Relaxed surfaces of PaOI3 (Cmcm)

Miller indices refer to the conventional cell with roughly a = 4.2 Å, b = 17.1 Å, c = 9.8 Å. A slab's termination, or an adsorbate's site, needn't be the most stable one. Unless it was free, the lattice is the bulk crystal's, which may come from another functional.

A (021) slab (12 I, 4 O and 4 Pa atoms), relaxed in r2SCAN+rVV10:
20
Lattice="4.143 0 0 2.0715 13.0282 0 0 0 26.7504" pbc="T T F"
I 2.071 5.541 6.612
I 2.071 1.661 8.404
I 4.143 11.009 8.959
O 4.143 4.502 9.395
Pa 2.071 4.605 9.35
I 2.071 7.144 10.767
Pa 4.143 13.011 11.101
O 4.143 0.05 11.155
I 2.071 3.075 12.038
I 4.143 10.195 12.502
I 2.072 0.284 14.249
I 4.143 7.405 14.712
O 2.072 10.429 15.595
Pa 4.143 10.496 15.649
I 4.143 3.336 15.983
Pa 4.143 5.874 17.4
O 2.072 5.977 17.356
I 4.143 12.498 17.792
I 4.143 8.818 18.347
I 4.143 4.939 20.138

A (041) slab (18 I, 6 O and 6 Pa atoms), relaxed in r2SCAN+rVV10:
30
Lattice="4.143 0 0 2.0715 21.1953 0 0 0 28.4672" pbc="T T F"
I 2.072 20.317 7.826
I 4.143 6.992 7.862
I 4.143 2.76 8.425
O 2.072 5.18 10.215
Pa 4.143 5.288 10.199
Pa 4.143 0.34 10.492
O 2.072 0.386 10.563
I 2.072 18.407 10.952
I 2.072 11.437 11.724
I 4.143 3.022 12.306
I 4.143 7.297 12.294
I 2.071 15.111 12.395
I 2.072 20.891 13.572
O 4.143 17.764 14.006
Pa 2.071 17.798 14.082
Pa 2.072 12.668 14.385
O 4.143 12.701 14.461
I 2.071 9.575 14.895
I 2.072 15.355 16.072
I 2.071 1.973 16.173
I 2.072 6.248 16.161
I 2.071 19.028 16.743
I 2.071 12.059 17.516
O 4.143 8.884 17.904
Pa 2.071 8.93 17.975
Pa 2.072 3.982 18.269
O 4.143 4.09 18.252
I 2.071 6.51 20.042
I 2.072 2.278 20.605
I 2.071 10.149 20.641

A (061) slab (24 I, 8 O and 8 Pa atoms), relaxed in r2SCAN+rVV10:
40
Lattice="4.143 0 0 2.0715 30.2504 0 0 0 29.8264" pbc="T T F"
I 2.071 27.325 7.842
I 4.143 0.609 8.895
I 4.143 4.88 8.869
I 2.072 18.076 10.558
Pa 2.071 28.2 10.64
I 2.071 25.04 10.704
O 4.143 28.238 10.715
O 2.072 2.787 10.971
Pa 4.143 2.894 10.972
I 2.072 21.593 11.72
I 4.143 0.381 12.778
I 4.143 4.608 13.316
I 2.072 8.742 13.298
I 2.072 15.751 13.44
Pa 2.072 18.905 13.37
O 4.143 18.929 13.447
I 2.072 27.175 13.614
Pa 2.072 24.043 13.733
O 4.143 24.02 13.653
I 2.071 12.302 14.44
I 2.072 21.363 15.386
Pa 2.072 9.623 16.093
I 2.071 6.491 16.212
O 4.143 9.646 16.173
O 4.143 14.736 16.38
I 2.071 17.915 16.386
Pa 2.071 14.761 16.457
I 2.072 24.924 16.529
I 4.143 29.058 16.511
I 2.072 3.034 17.048
I 2.072 12.072 18.106
Pa 2.072 0.522 18.854
O 4.143 0.628 18.855
O 4.143 5.428 19.111
I 2.072 8.626 19.123
Pa 2.072 5.466 19.187
I 2.071 15.589 19.268
I 2.072 2.806 20.932
I 4.143 28.786 20.957
I 2.072 6.341 21.985

A (010) slab (12 I, 4 O and 4 Pa atoms), relaxed in r2SCAN+rVV10:
20
Lattice="4.143 0 0 0 9.6524 0 0 0 31.9246" pbc="T T F"
I 0 2.413 7.748
I 0 5.452 9.861
I 0 9.026 9.861
Pa 0 2.413 10.681
O 2.072 2.413 10.763
O 2.072 7.239 12.406
Pa 0 7.239 12.484
I 0 0.62 13.302
I 0 4.206 13.302
I 0 7.239 15.426
I 2.072 2.413 16.498
I 2.072 5.447 18.623
I 2.072 9.032 18.623
Pa 2.072 2.413 19.441
O 0 2.413 19.518
O 0 7.239 21.162
Pa 2.072 7.239 21.243
I 2.072 0.626 22.064
I 2.072 4.2 22.064
I 2.072 7.239 24.176

A (001) slab (12 I, 4 O and 4 Pa atoms), relaxed in r2SCAN+rVV10:
20
Lattice="4.143 0 0 2.0715 8.7501 0 0 0 33.5617" pbc="T T F"
I 4.143 0.831 7.256
I 2.072 5.236 8.825
Pa 2.072 8.014 9.686
O 4.143 8.054 9.795
I 4.143 1.904 11.324
I 2.072 6.987 12.606
O 2.071 0.841 14.338
Pa 4.143 0.918 14.339
I 4.142 3.855 14.478
I 2.072 7.067 16.164
I 4.143 1.683 17.398
I 2.073 4.895 19.083
Pa 2.072 7.832 19.223
O 4.143 7.909 19.224
I 4.142 1.764 20.956
I 2.072 6.846 22.238
O 2.071 0.697 23.767
Pa 4.143 0.736 23.876
I 4.143 3.514 24.737
I 2.071 7.919 26.305

A (011) slab (18 I, 6 O and 6 Pa atoms), relaxed in r2SCAN+rVV10 with the first 12 atoms held:
30
Lattice="4.143 0 0 0 19.9857 0 0 0 27.6585" pbc="T T F"
I 2.072 1.193 11.429
I 2.072 4.807 12.003
I 0 8.467 11.976
I 0 14.2 13.092
Pa 0 11.044 13.397
O 2.072 11.111 13.434
O 0 2.551 14.224
Pa 2.072 2.618 14.262
I 2.072 19.448 14.567
I 2.072 5.195 15.683
I 0 8.855 15.655
I 0 12.469 16.229
I 2.072 1.372 7.194
I 0 14.701 7.158
I 2.072 6.018 8.019
Pa 2.072 3.397 9.262
O 0 3.379 9.359
Pa 0 14.762 10.046
O 2.072 14.691 10.118
I 0 11.676 10.246
I 0 17.611 10.646
I 2.072 16.037 17.012
I 2.072 1.986 17.412
O 0 18.957 17.541
Pa 2.072 18.886 17.612
O 2.072 10.283 18.299
Pa 0 10.265 18.396
I 0 7.645 19.64
I 0 12.291 20.464
I 2.072 18.947 20.501
